Relaxed structures: Pnma AlO2H(100) on Fm-3m BaS(100)

5 cells of AlO2H(100) on 3 of BaS(100), with [001] along [011]; the film is strained by +3.6% and −4.4% in the plane and +0.6% along its normal. The learned potential PET-MAD placed the film on the substrate, for up to three pairs of terminations. DFT then relaxed up to 6 Å on each side of the interface, with the rest of the substrate held and the rest of the film rigid, and the same atoms of each slab alone.

The interface (40 Al, 18 Ba, 40 H, 80 O and 18 S atoms), relaxed in r2SCAN+rVV10:
196
Lattice="4.517 0 0 0 13.551 0 0 0 50.4" pbc="T T F"
S 0.002 0.002 6.872
Ba 2.262 2.259 6.866
S 0.002 4.519 6.872
Ba 2.262 6.776 6.866
S 0.002 9.036 6.872
Ba 2.262 11.293 6.866
Ba 0.004 0.004 10.006
S 2.26 2.264 9.997
Ba 0.004 4.521 10.006
S 2.26 6.781 9.997
Ba 0.004 9.038 10.006
S 2.26 11.298 9.997
S 0 0 13.214
Ba 2.259 2.259 13.214
S 0 4.517 13.214
Ba 2.259 6.776 13.214
S 0 9.034 13.214
Ba 2.259 11.293 13.214
Ba 0 0 16.408
S 2.259 2.259 16.408
Ba 0 4.517 16.408
S 2.259 6.776 16.408
Ba 0 9.034 16.408
S 2.259 11.293 16.408
Ba 2.286 2.261 19.612
S 0.023 4.515 19.602
Ba 2.283 6.773 19.625
S 0.023 9.032 19.603
Ba 2.285 11.286 19.612
S 0.024 13.549 19.591
Ba 0.053 13.547 22.744
S 2.314 2.254 22.799
Ba 0.065 4.516 22.769
S 2.266 6.77 22.806
Ba 0.061 9.026 22.772
S 2.314 11.289 22.799
H 3.419 2.623 24.835
H 3.424 10.949 24.831
H 3.167 5.508 25.288
H 3.151 8.085 25.337
O 4.234 2.724 25.374
O 4.124 5.428 25.43
O 4.114 8.153 25.438
O 4.237 10.855 25.375
O 4.045 0.014 25.48
H 3.074 0.014 25.595
Al 0.366 1.384 26.478
Al 0.348 4.067 26.499
Al 0.372 6.789 26.465
Al 0.35 9.513 26.5
Al 0.366 12.196 26.479
O 1.524 0.014 26.839
O 1.499 5.429 26.881
O 1.503 8.15 26.875
O 1.471 2.727 26.957
O 1.472 10.853 26.959
O 3.736 1.368 27.887
O 3.728 4.079 27.895
O 3.736 6.79 27.874
O 3.729 9.5 27.897
O 3.736 12.211 27.887
Al 2.622 0.014 28.357
Al 2.618 2.724 28.367
Al 2.616 5.435 28.352
Al 2.617 8.145 28.353
Al 2.618 10.856 28.368
H 0.608 1.374 28.947
H 0.605 6.792 28.939
H 0.607 12.21 28.948
H 0.607 4.081 28.962
H 0.606 9.504 28.962
O 1.553 1.36 29.234
O 1.552 4.088 29.244
O 1.552 6.791 29.222
O 1.551 9.493 29.244
O 1.552 12.221 29.234
O 3.302 0.008 30.278
O 3.302 2.718 30.278
O 3.302 5.428 30.278
O 3.302 8.138 30.278
O 3.302 10.848 30.278
H 4.242 0.038 30.596
H 4.242 2.748 30.596
H 4.242 5.458 30.596
H 4.242 8.168 30.596
H 4.242 10.879 30.596
Al 2.219 1.371 31.126
Al 2.219 4.081 31.126
Al 2.219 6.791 31.126
Al 2.219 9.502 31.126
Al 2.219 12.212 31.126
O 1.102 0.017 31.619
O 1.102 2.727 31.619
O 1.102 5.437 31.619
O 1.102 8.148 31.619
O 1.102 10.858 31.619
O 3.363 1.376 32.609
O 3.363 4.086 32.609
O 3.363 6.796 32.609
O 3.363 9.507 32.609
O 3.363 12.217 32.609
Al 4.479 0.019 33.105
Al 4.479 2.729 33.105
Al 4.479 5.439 33.105
Al 4.479 8.15 33.105
Al 4.479 10.86 33.105
H 1.987 1.392 33.636
H 1.987 4.103 33.636
H 1.987 6.813 33.636
H 1.987 9.523 33.636
H 1.987 12.233 33.636
O 1.048 1.364 33.955
O 1.048 4.074 33.955
O 1.048 6.784 33.955
O 1.048 9.494 33.955
O 1.048 12.204 33.955
O 3.815 0.023 34.993
O 3.815 2.733 34.993
O 3.815 5.443 34.993
O 3.815 8.153 34.993
O 3.815 10.864 34.993
H 2.879 2.701 35.317
H 2.879 5.412 35.317
H 2.879 8.122 35.317
H 2.879 10.832 35.317
H 2.879 13.542 35.317
Al 0.38 1.369 35.843
Al 0.38 4.08 35.843
Al 0.38 6.79 35.843
Al 0.38 9.5 35.843
Al 0.38 12.21 35.843
O 1.496 0.013 36.338
O 1.496 2.723 36.338
O 1.496 5.434 36.338
O 1.496 8.144 36.338
O 1.496 10.854 36.338
O 3.753 1.363 37.326
O 3.753 4.074 37.326
O 3.753 6.784 37.326
O 3.753 9.494 37.326
O 3.753 12.204 37.326
Al 2.637 0.01 37.824
Al 2.637 2.72 37.824
Al 2.637 5.431 37.824
Al 2.637 8.141 37.824
Al 2.637 10.851 37.824
H 0.609 1.342 38.362
H 0.609 4.052 38.362
H 0.609 6.762 38.362
H 0.609 9.472 38.362
H 0.609 12.183 38.362
O 1.55 1.375 38.675
O 1.55 4.085 38.675
O 1.55 6.796 38.675
O 1.55 9.506 38.675
O 1.55 12.216 38.675
O 3.297 0.01 39.725
O 3.297 2.72 39.725
O 3.297 5.431 39.725
O 3.297 8.141 39.725
O 3.297 10.851 39.725
H 4.242 0.013 40.023
H 4.242 2.723 40.023
H 4.242 5.433 40.023
H 4.242 8.143 40.023
H 4.242 10.853 40.023
Al 2.22 1.367 40.589
Al 2.22 4.077 40.589
Al 2.22 6.787 40.589
Al 2.22 9.498 40.589
Al 2.22 12.208 40.589
O 1.095 0.012 41.039
O 1.095 2.722 41.039
O 1.095 5.432 41.039
O 1.095 8.142 41.039
O 1.095 10.853 41.039
O 3.322 1.368 42.073
O 3.322 4.079 42.073
O 3.322 6.789 42.073
O 3.322 9.499 42.073
O 3.322 12.209 42.073
Al 4.489 0.014 42.462
Al 4.489 2.724 42.462
Al 4.489 5.434 42.462
Al 4.489 8.144 42.462
Al 4.489 10.855 42.462
O 0.73 1.369 43.483
H 1.694 1.367 43.541
O 0.73 4.079 43.483
H 1.694 4.077 43.541
O 0.73 6.789 43.483
H 1.694 6.788 43.541
O 0.73 9.499 43.483
H 1.694 9.498 43.541
O 0.73 12.209 43.483
H 1.694 12.208 43.541

The strained slab of Pnma AlO2H(100) alone (40 Al, 40 H and 80 O atoms), relaxed in r2SCAN+rVV10:
160
Lattice="4.517 0 0 0 13.551 0 0 0 32" pbc="T T F"
H 3.365 2.716 6.742
H 3.366 10.856 6.742
O 4.255 2.72 7.099
O 4.256 10.853 7.099
O 4.083 0.011 7.203
H 3.145 5.434 7.185
O 4.112 5.429 7.185
H 3.144 8.139 7.186
O 4.112 8.145 7.185
H 3.115 0.011 7.279
Al 0.382 1.366 8.187
Al 0.385 4.076 8.187
Al 0.37 6.787 8.187
Al 0.385 9.497 8.187
Al 0.382 12.208 8.187
O 1.551 0.012 8.565
O 1.521 2.721 8.626
O 1.545 5.436 8.573
O 1.546 8.139 8.574
O 1.52 10.853 8.626
O 3.769 1.368 9.607
O 3.767 4.075 9.604
O 3.773 6.787 9.618
O 3.767 9.499 9.604
O 3.769 12.206 9.608
Al 2.649 0.012 10.067
Al 2.646 2.721 10.067
Al 2.647 5.431 10.066
Al 2.648 8.143 10.065
Al 2.646 10.853 10.067
H 0.63 1.372 10.65
H 0.63 4.077 10.649
H 0.628 6.79 10.647
H 0.631 9.502 10.649
H 0.63 12.208 10.649
O 1.576 1.363 10.938
O 1.576 4.083 10.939
O 1.577 6.788 10.93
O 1.577 9.493 10.939
O 1.577 12.214 10.938
O 3.323 0.005 11.984
O 3.323 2.716 11.984
O 3.323 5.426 11.984
O 3.323 8.136 11.984
O 3.323 10.846 11.984
H 4.262 0.036 12.302
H 4.262 2.746 12.302
H 4.262 5.456 12.302
H 4.262 8.166 12.302
H 4.262 10.876 12.302
Al 2.239 1.369 12.832
Al 2.239 4.079 12.832
Al 2.239 6.789 12.832
Al 2.239 9.499 12.832
Al 2.239 12.21 12.832
O 1.122 0.015 13.325
O 1.122 2.725 13.325
O 1.122 5.435 13.325
O 1.122 8.145 13.325
O 1.122 10.855 13.325
O 3.384 1.374 14.315
O 3.384 4.084 14.315
O 3.384 6.794 14.315
O 3.384 9.504 14.315
O 3.384 12.215 14.315
Al 4.499 0.017 14.811
Al 4.499 2.727 14.811
Al 4.499 5.437 14.811
Al 4.499 8.147 14.811
Al 4.499 10.858 14.811
H 2.007 1.39 15.342
H 2.007 4.1 15.342
H 2.007 6.811 15.342
H 2.007 9.521 15.342
H 2.007 12.231 15.342
O 1.068 1.361 15.661
O 1.068 4.072 15.661
O 1.068 6.782 15.661
O 1.068 9.492 15.661
O 1.068 12.202 15.661
O 3.835 0.021 16.699
O 3.835 2.731 16.699
O 3.835 5.441 16.699
O 3.835 8.151 16.699
O 3.835 10.861 16.699
H 2.899 2.699 17.023
H 2.899 5.409 17.023
H 2.899 8.12 17.023
H 2.899 10.83 17.023
H 2.899 13.54 17.023
Al 0.4 1.367 17.549
Al 0.4 4.077 17.549
Al 0.4 6.788 17.549
Al 0.4 9.498 17.549
Al 0.4 12.208 17.549
O 1.516 0.011 18.044
O 1.516 2.721 18.044
O 1.516 5.431 18.044
O 1.516 8.142 18.044
O 1.516 10.852 18.044
O 3.774 1.361 19.032
O 3.774 4.072 19.032
O 3.774 6.782 19.032
O 3.774 9.492 19.032
O 3.774 12.202 19.032
Al 2.658 0.008 19.53
Al 2.658 2.718 19.53
Al 2.658 5.428 19.53
Al 2.658 8.139 19.53
Al 2.658 10.849 19.53
H 0.629 1.339 20.068
H 0.629 4.05 20.068
H 0.629 6.76 20.068
H 0.629 9.47 20.068
H 0.629 12.18 20.068
O 1.571 1.373 20.381
O 1.571 4.083 20.381
O 1.571 6.793 20.381
O 1.571 9.504 20.381
O 1.571 12.214 20.381
O 3.318 0.008 21.431
O 3.318 2.718 21.431
O 3.318 5.428 21.431
O 3.318 8.139 21.431
O 3.318 10.849 21.431
H 4.262 0.01 21.729
H 4.262 2.721 21.729
H 4.262 5.431 21.729
H 4.262 8.141 21.729
H 4.262 10.851 21.729
Al 2.24 1.365 22.295
Al 2.24 4.075 22.295
Al 2.24 6.785 22.295
Al 2.24 9.495 22.295
Al 2.24 12.206 22.295
O 1.115 0.01 22.745
O 1.115 2.72 22.745
O 1.115 5.43 22.745
O 1.115 8.14 22.745
O 1.115 10.85 22.745
O 3.343 1.366 23.779
O 3.343 4.076 23.779
O 3.343 6.787 23.779
O 3.343 9.497 23.779
O 3.343 12.207 23.779
Al 4.51 0.012 24.168
Al 4.51 2.722 24.168
Al 4.51 5.432 24.168
Al 4.51 8.142 24.168
Al 4.51 10.852 24.168
O 0.75 1.366 25.189
H 1.714 1.365 25.247
O 0.75 4.077 25.189
H 1.714 4.075 25.247
O 0.75 6.787 25.189
H 1.714 6.785 25.247
O 0.75 9.497 25.189
H 1.714 9.496 25.247
O 0.75 12.207 25.189
H 1.714 12.206 25.247
